Relaxed point defects in Zn3CdS4 (I-42m)

Each is one defect in a periodic cell, named by the atoms that it adds and removes. Nearby atoms may have rearranged, and its site needn't be the most stable one. Unless it was free, the lattice is the bulk crystal's, which may come from another functional.

Cd in place of one S atom (Cd7S23Zn18, charge -4), loosely relaxed in r2SCAN:
48
Lattice="2.7578 -8.2733 -5.4909 2.7578 8.2733 -5.4909 8.2733 -2.7578 5.4909" pbc="T T T"
Cd 5.757 0.289 -10.265
Zn 5.452 -2.804 -8.369
Cd 6.049 0.582 -7.419
S 4.035 -1.411 -7.188
S 9.819 -1.429 -7.096
S 4.13 4.292 -7.043
S 6.778 -4.172 -6.944
Cd 7.811 2.285 -6.297
Cd 8.169 -2.559 -5.602
Zn 10.727 0.109 -5.593
Zn 5.49 -5.484 -5.534
Cd 3.008 2.66 -5.515
Zn 5.592 5.222 -5.487
Zn 5.831 0.332 -5.005
S 6.896 -6.782 -4.215
S 9.649 -4.169 -4.21
S 4.264 -4.018 -4.217
S 12.02 -1.047 -4.14
S 9.549 1.5 -4.131
S 6.969 3.976 -4.104
S 4.338 6.493 -4.128
S 6.921 -1.337 -3.791
S 4.119 1.294 -3.703
Zn 8.257 -5.442 -2.858
Zn 10.989 -2.719 -2.927
Zn 2.978 -5.313 -2.657
Zn 5.575 -2.85 -2.662
Zn 8.451 0.082 -2.708
Zn 5.58 2.835 -2.672
Zn 10.874 2.813 -2.731
Zn 8.333 5.277 -2.739
Zn 5.665 -8.124 -2.615
Zn 2.638 -0.073 -2.54
S 9.457 -6.982 -1.549
S 7.016 -4.139 -1.391
S 4.052 -1.572 -1.398
S 9.654 -1.461 -1.415
S 7.044 1.463 -1.4
S 1.322 1.446 -1.325
S 9.71 4.161 -1.24
Cd 10.904 -5.467 -0.132
Zn 8.301 -2.764 -0.05
Cd 5.567 -0.069 -0.054
Zn 8.348 2.786 0.012
S 6.969 -1.552 1.431
S 9.554 1.298 1.365
S 9.553 -4.042 1.477
Zn 8.218 -0.046 2.743
